Relaxed structures: Zn0.5Cd0.5Se/Zn0.5625Cd0.3125Mg0.125S0.625Se0.375 on InP(001)

Each layer is strained to the substrate's lattice, and an alloy is one quasirandom cell.

Bulk Zn0.5625Cd0.3125Mg0.125S0.625Se0.375, strained in its (001) plane (5 Cd, 2 Mg, 10 S, 6 Se and 9 Zn atoms), relaxed in r2SCAN+rVV10:
32
Lattice="8.3226 0 0 0 8.3226 0 0 0 10.6619" pbc="T T T"
Zn 0.059 4.196 0.538
Cd 4.106 4.249 0.592
Cd 0.053 8.291 0.649
Cd 4.106 8.242 0.734
Se 6.37 4.117 1.936
S 6.264 0.027 2.053
Se 1.951 4.188 2.114
S 2.051 8.304 2.226
Zn 1.995 2.039 3.428
Mg 6.344 2.029 3.415
Zn 2.043 6.286 3.455
Cd 6.268 6.252 3.469
Se 4.106 2.108 4.709
S 4.026 6.229 4.721
S 0.07 2.043 4.794
S 0.127 6.277 4.787
Zn 0.058 4.184 5.909
Zn 4.09 4.234 5.941
Zn 0.049 8.294 6.037
Mg 4.103 8.259 6.127
Se 6.251 4.289 7.16
S 6.339 8.191 7.237
Se 2.058 4.176 7.326
S 1.966 8.311 7.393
Zn 1.981 2.037 8.579
Cd 6.351 2.051 8.557
Zn 2.033 6.287 8.631
Zn 6.297 6.279 8.609
S 4.163 6.297 9.748
Se 4.056 2.035 9.85
S 0.007 6.16 9.886
S 0.129 2.17 9.984

A superlattice of the two layers (21 Cd, 3 Mg, 15 S, 33 Se and 24 Zn atoms), relaxed in r2SCAN:
96
Lattice="8.3226 0 0 0 8.3226 0 0 0 33.6211" pbc="T T T"
Zn 0.078 0.032 0.8
Cd 0.074 4.121 0.795
Cd 4.092 4.186 0.842
Cd 4.104 8.318 0.852
Se 6.377 0.102 2.196
Se 6.257 4.073 2.322
Se 1.957 0.005 2.373
Se 2.069 4.167 2.501
Zn 6.288 2.048 3.688
Cd 6.307 6.292 3.745
Zn 2.048 2.048 3.752
Zn 2.038 6.283 3.757
Se 4.18 1.966 4.99
Se 8.315 2.085 5.119
Se 4.057 6.352 5.123
Se 0.125 6.239 5.271
Zn 0.032 0.045 6.512
Zn 4.129 0.041 6.497
Zn 0.031 4.115 6.538
Cd 4.121 4.114 6.523
Se 6.24 0.01 7.771
Se 2.083 0.128 7.887
Se 6.354 4.164 7.92
Se 1.96 4.051 8.038
Zn 2.048 2.038 9.423
Cd 2.039 6.303 9.422
Cd 6.292 6.305 9.44
Cd 6.292 2.032 9.453
Se 4.045 2.06 10.824
Se 0.133 1.94 10.956
Se 4.161 6.257 10.963
Se 0.007 6.367 11.097
Zn 0.039 0.037 12.507
Cd 4.112 0.046 12.525
Cd 0.043 4.109 12.452
Cd 4.108 4.111 12.462
Se 6.358 0.134 13.917
Se 1.953 0.001 14.047
Se 6.239 4.033 13.986
Se 2.074 4.163 14.116
Zn 2.045 2.065 15.405
Zn 6.282 2.066 15.425
Zn 2.047 6.26 15.414
Cd 6.281 6.263 15.38
Se 4.152 2.024 16.675
Se 0.016 2.155 16.806
Se 4.055 6.298 16.79
Se 0.109 6.158 16.9
Zn 0.053 4.133 18.27
Cd 4.093 4.122 18.258
Cd 0.039 0.02 18.368
Cd 4.098 0.045 18.415
Se 6.348 4.095 19.633
S 6.243 0.056 19.758
Se 1.959 4.135 19.815
S 2.053 0.009 19.921
Mg 6.332 2.04 21.132
Zn 2.046 6.282 21.115
Cd 6.251 6.252 21.127
Zn 1.989 2.027 21.152
Se 4.104 2.094 22.415
S 4.018 6.225 22.389
S 0.122 6.275 22.439
S 0.056 2.042 22.492
Zn 0.058 4.191 23.582
Zn 4.086 4.236 23.607
Zn 0.044 8.284 23.708
Mg 4.101 8.241 23.798
Se 6.248 4.292 24.82
S 6.331 8.187 24.903
Se 2.059 4.175 24.986
S 1.969 8.306 25.055
Zn 1.987 2.037 26.235
Cd 6.342 2.056 26.212
Zn 2.04 6.281 26.285
Zn 6.29 6.274 26.262
S 4.162 6.281 27.404
Se 4.053 2.048 27.519
S 0.005 6.151 27.52
S 0.127 2.175 27.63
Zn 0.059 4.202 28.845
Cd 4.1 4.254 28.94
Cd 0.048 8.283 28.924
Cd 4.113 8.234 29.031
S 6.274 0.019 30.334
Se 6.385 4.132 30.261
Se 1.928 4.214 30.441
S 2.044 8.279 30.492
Zn 1.987 2.014 31.658
Mg 6.369 2.015 31.682
Zn 2.02 6.316 31.796
Cd 6.299 6.273 31.785
Se 4.104 2.092 32.884
S 0.095 1.949 33.045
S 4.04 6.251 32.996
S 0.122 6.367 33.172
